Relaxed structures: InSnTe

In InSnTe, every Te atom was replaced by S or Se. Each began in the structure of InSnTe, and the atoms and the lattice relaxed within its symmetry.

InSnTe (R-3m), relaxed in rev-vdW-DF2 (Quantum ESPRESSO):
{"group": "R-3m", "cell": {"a": 4.505, "c": 37.655}, "sites": [["In", "6c", 0, 0, 0.2446], ["Sn", "6c", 0, 0, 0.3197], ["Te", "6c", 0, 0, 0.1233]]}

InSnTe (R-3m), relaxed in optB88-vdW (VASP):
{"group": "R-3m", "cell": {"a": 4.52, "c": 37.756}, "sites": [["In", "6c", 0, 0, 0.2446], ["Sn", "6c", 0, 0, 0.3197], ["Te", "6c", 0, 0, 0.1235]]}

InSnTe (R-3m), relaxed in optPBE-vdW (VASP):
{"group": "R-3m", "cell": {"a": 4.553, "c": 38.32}, "sites": [["In", "6c", 0, 0, 0.2454], ["Sn", "6c", 0, 0, 0.3199], ["Te", "6c", 0, 0, 0.1223]]}

InSnTe (R-3m), relaxed in LDA (SIESTA):
{"group": "R-3m", "cell": {"a": 4.423, "c": 36.684}, "sites": [["In", "6c", 0, 0, 0.244], ["Sn", "6c", 0, 0, 0.3194], ["Te", "6c", 0, 0, 0.1249]]}

InSnS (R-3m), relaxed in rev-vdW-DF2 (Quantum ESPRESSO):
{"group": "R-3m", "cell": {"a": 4.269, "c": 34.21}, "sites": [["In", "6c", 0, 0, 0.2323], ["S", "6c", 0, 0, 0.1274], ["Sn", "6c", 0, 0, 0.3152]]}

InSnS (R-3m), relaxed in optPBE-vdW (VASP):
{"group": "R-3m", "cell": {"a": 4.295, "c": 35.088}, "sites": [["In", "6c", 0, 0, 0.2337], ["S", "6c", 0, 0, 0.1255], ["Sn", "6c", 0, 0, 0.3155]]}

InSnSe (R-3m), relaxed in rev-vdW-DF2 (Quantum ESPRESSO):
{"group": "R-3m", "cell": {"a": 4.341, "c": 35.73}, "sites": [["In", "6c", 0, 0, 0.2381], ["Se", "6c", 0, 0, 0.1256], ["Sn", "6c", 0, 0, 0.3172]]}

InSnSe (R-3m), relaxed in optB88-vdW (VASP):
{"group": "R-3m", "cell": {"a": 4.365, "c": 35.837}, "sites": [["In", "6c", 0, 0, 0.2383], ["Se", "6c", 0, 0, 0.1258], ["Sn", "6c", 0, 0, 0.3174]]}

InSnSe (R-3m), relaxed in optPBE-vdW (VASP):
{"group": "R-3m", "cell": {"a": 4.39, "c": 36.448}, "sites": [["In", "6c", 0, 0, 0.2392], ["Se", "6c", 0, 0, 0.1245], ["Sn", "6c", 0, 0, 0.3176]]}

InSnSe (R-3m), relaxed in LDA (SIESTA):
{"group": "R-3m", "cell": {"a": 4.282, "c": 34.8}, "sites": [["In", "6c", 0, 0, 0.2375], ["Se", "6c", 0, 0, 0.1272], ["Sn", "6c", 0, 0, 0.3171]]}

InSnSe (R-3m), held on the lattice of InSnTe, relaxed in r2SCAN+D3(BJ) (VASP):
{"group": "R-3m", "cell": {"a": 4.457, "c": 37.641}, "sites": [["In", "6c", 0, 0, 0.2441], ["Se", "6c", 0, 0, 0.116], ["Sn", "6c", 0, 0, 0.3194]]}

InSnSe (R-3m), held on the lattice of InSnTe, relaxed in rev-vdW-DF2 (Quantum ESPRESSO):
{"group": "R-3m", "cell": {"a": 4.508, "c": 37.61}, "sites": [["In", "6c", 0, 0, 0.2426], ["Se", "6c", 0, 0, 0.1174], ["Sn", "6c", 0, 0, 0.319]]}

InSnSe (R-3m), held on the lattice of InSnTe, relaxed in optPBE-vdW (VASP):
{"group": "R-3m", "cell": {"a": 4.556, "c": 38.275}, "sites": [["In", "6c", 0, 0, 0.2434], ["Se", "6c", 0, 0, 0.1167], ["Sn", "6c", 0, 0, 0.3193]]}

InSnSe (R-3m), held on the lattice of InSnTe, relaxed in LDA (SIESTA):
{"group": "R-3m", "cell": {"a": 4.426, "c": 36.656}, "sites": [["In", "6c", 0, 0, 0.2419], ["Se", "6c", 0, 0, 0.1197], ["Sn", "6c", 0, 0, 0.3188]]}
